Relaxed surfaces of ZrHf3N4 (Pm-3m)

Miller indices refer to the conventional cell with roughly a = 4.5 Å. A slab's termination, or an adsorbate's site, needn't be the most stable one. Unless it was free, the lattice is the bulk crystal's, which may come from another functional.

A (110) slab (12 Hf, 16 N and 4 Zr atoms), relaxed in r2SCAN:
32
Lattice="4.5408 0 0 0 6.4217 0 0 0 27.8434" pbc="T T F"
N 0 4.864 7.574
Hf 2.27 4.836 7.727
Zr 0 3.237 9.095
N 2.27 3.287 9.081
N 2.27 6.345 9.111
Hf 0 6.371 9.142
Hf 2.27 1.61 10.558
N 0 1.605 10.735
N 0 4.806 10.695
Hf 2.27 4.811 10.815
Zr 0 0.002 12.314
N 2.27 0.033 12.301
Hf 0 3.197 12.301
N 2.27 3.168 12.302
N 0 1.601 13.911
Hf 2.27 1.6 13.891
N 0 4.812 13.932
Hf 2.27 4.811 13.953
Zr 0 3.213 15.529
N 2.27 3.244 15.542
Hf 0 6.408 15.542
N 2.27 6.379 15.541
Hf 2.27 1.6 17.028
N 0 1.595 17.148
N 0 4.816 17.109
Hf 2.27 4.82 17.285
Zr 0 0.026 18.748
N 2.27 3.134 18.732
Hf 0 3.161 18.701
N 2.27 0.076 18.762
Hf 2.27 1.625 20.116
N 0 1.653 20.27

A (210) slab (18 Hf, 24 N and 6 Zr atoms), relaxed in r2SCAN with the first 16 atoms held:
48
Lattice="4.5408 0 0 0 10.1536 0 0 0 26.1689" pbc="T T F"
Zr 0 2.031 11.561
N 2.27 2.031 11.561
N 0 7.108 11.561
Hf 2.27 7.108 11.561
N 0 0 12.577
Hf 2.27 0 12.577
Hf 0 5.077 12.577
N 2.27 5.077 12.577
N 0 3.046 13.592
Hf 2.27 3.046 13.592
Zr 0 8.123 13.592
N 2.27 8.123 13.592
Hf 0 1.015 14.608
N 2.27 1.015 14.608
N 0 6.092 14.608
Hf 2.27 6.092 14.608
N 0 4.956 7.537
Zr 0 10.105 7.622
N 2.27 10.074 7.565
Hf 2.27 5.031 7.66
N 2.27 3.145 8.535
N 0 8.233 8.525
Hf 0 3.135 8.619
Hf 2.27 8.201 8.586
Hf 2.27 1.119 9.445
Zr 0 6.208 9.439
N 0 1.008 9.504
N 2.27 6.072 9.526
N 0 4.098 10.54
N 2.27 9.161 10.533
Hf 2.27 4.089 10.588
Hf 0 9.178 10.571
Zr 0 4.041 15.59
N 2.27 4.034 15.626
N 0 9.119 15.633
Hf 2.27 9.111 15.586
N 2.27 7.119 16.645
Hf 2.27 1.907 16.728
N 0 2.042 16.662
Hf 0 6.994 16.715
Hf 2.27 4.989 17.562
Zr 0 10.066 17.594
N 0 4.999 17.688
N 2.27 10.045 17.663
Hf 0 3.11 18.501
Hf 2.27 8.154 18.503
N 2.27 3.121 18.586
N 0 8.157 18.609

A (311) slab (24 Hf, 32 N and 8 Zr atoms), relaxed in r2SCAN with the first 24 atoms held:
64
Lattice="6.4217 0 0 3.2108 10.6492 0 0 0 26.6374" pbc="T T F"
N 1.605 0.484 11.607
N 4.816 0.484 11.607
N 3.211 5.809 11.607
N 6.422 5.809 11.607
Hf 1.605 4.356 12.292
Hf 4.816 4.356 12.292
Hf 3.211 9.681 12.292
Zr 6.422 9.681 12.292
N 3.211 2.904 12.976
N 6.422 2.904 12.976
N 4.816 8.229 12.976
N 8.027 8.229 12.976
Hf 1.605 1.452 13.661
Hf 4.816 1.452 13.661
Zr 3.211 6.777 13.661
Hf 6.422 6.777 13.661
N 0 0 14.346
N 3.211 0 14.346
N 1.605 5.325 14.346
N 4.816 5.325 14.346
Hf 3.211 3.872 15.03
Zr 6.422 3.872 15.03
Hf 4.816 9.197 15.03
Hf 8.027 9.197 15.03
N 4.795 8.888 7.731
N 8.048 8.888 7.731
Zr 6.422 7.741 8.217
Hf 3.211 7.74 8.29
N 4.83 6.182 8.887
N 8.014 6.182 8.887
N 3.211 0.838 9.091
N 6.422 0.817 9.072
Hf 4.821 10.239 9.278
Hf 8.022 10.239 9.278
Zr 3.211 4.874 9.661
Hf 6.422 4.89 9.68
N 3.211 8.68 10.228
N 6.422 8.673 10.203
N 1.602 3.42 10.283
N 4.819 3.42 10.283
Hf 3.211 1.934 10.775
Zr 6.422 1.933 10.756
Hf 4.817 7.234 10.969
Hf 8.027 7.234 10.969
N 1.606 2.415 15.692
N 4.816 2.415 15.692
N 3.211 7.729 15.711
N 6.422 7.728 15.695
Zr 3.211 0.932 16.391
Hf 6.422 0.918 16.381
Hf 4.822 6.211 16.457
Hf 8.021 6.211 16.457
N 4.801 10.132 17.049
N 8.042 10.132 17.049
N 3.211 4.839 17.134
N 6.422 4.849 17.177
Hf 1.607 3.344 17.628
Hf 4.815 3.344 17.628
Hf 6.422 8.758 17.721
Zr 3.211 8.715 17.787
N 6.422 1.982 18.445
N 3.211 2.022 18.516
Hf 1.612 0.552 18.931
Hf 4.809 0.552 18.931

A (311) slab (24 Hf, 32 N and 8 Zr atoms), relaxed in r2SCAN with the first 20 atoms held:
64
Lattice="6.4217 0 0 3.2108 10.6492 0 0 0 25.9529" pbc="T T F"
N 3.211 2.904 11.607
N 6.422 2.904 11.607
N 4.816 8.229 11.607
N 8.027 8.229 11.607
Hf 1.605 1.452 12.292
Hf 4.816 1.452 12.292
Zr 3.211 6.777 12.292
Hf 6.422 6.777 12.292
N 0 0 12.976
N 3.211 0 12.976
N 1.605 5.325 12.976
N 4.816 5.325 12.976
Hf 3.211 3.872 13.661
Zr 6.422 3.872 13.661
Hf 4.816 9.197 13.661
Hf 8.027 9.197 13.661
N 1.605 2.42 14.346
N 4.816 2.42 14.346
N 3.211 7.745 14.346
N 6.422 7.745 14.346
N 6.421 0.702 7.687
N 7.999 6.083 7.705
Zr 3.181 4.894 8.245
Hf 6.466 4.878 8.321
Hf 4.784 10.199 8.297
Hf 8.06 10.197 8.313
N 6.414 8.701 8.849
N 1.617 3.428 8.907
N 4.806 3.415 8.889
N 3.219 8.736 8.92
Zr 6.414 1.97 9.385
Hf 8.023 7.301 9.396
Hf 3.219 2.019 9.547
Hf 4.826 7.341 9.563
N 1.586 0.494 10.218
N 4.838 0.512 10.216
N 3.203 5.812 10.207
N 6.438 5.83 10.226
Zr 6.428 9.686 10.949
Hf 1.611 4.369 10.959
Hf 4.817 4.36 10.956
Hf 3.209 9.69 10.967
Zr 3.214 0.96 14.995
Hf 6.415 0.967 14.993
Hf 4.823 6.283 14.995
Hf 8.02 6.292 14.999
N 3.223 4.837 15.725
N 8.015 10.139 15.739
N 4.825 10.158 15.735
N 6.409 4.821 15.75
Hf 1.598 3.309 16.388
Zr 3.203 8.639 16.414
Hf 4.827 3.349 16.554
Hf 6.431 8.665 16.57
N 6.426 1.928 17.048
N 3.198 1.929 17.088
N 4.814 7.22 17.055
N 8.025 7.234 17.072
Hf 4.772 0.455 17.642
Hf 3.25 5.767 17.65
Hf 1.643 0.453 17.658
Zr 6.389 5.756 17.696
N 4.783 4.561 18.247
N 6.419 9.911 18.234
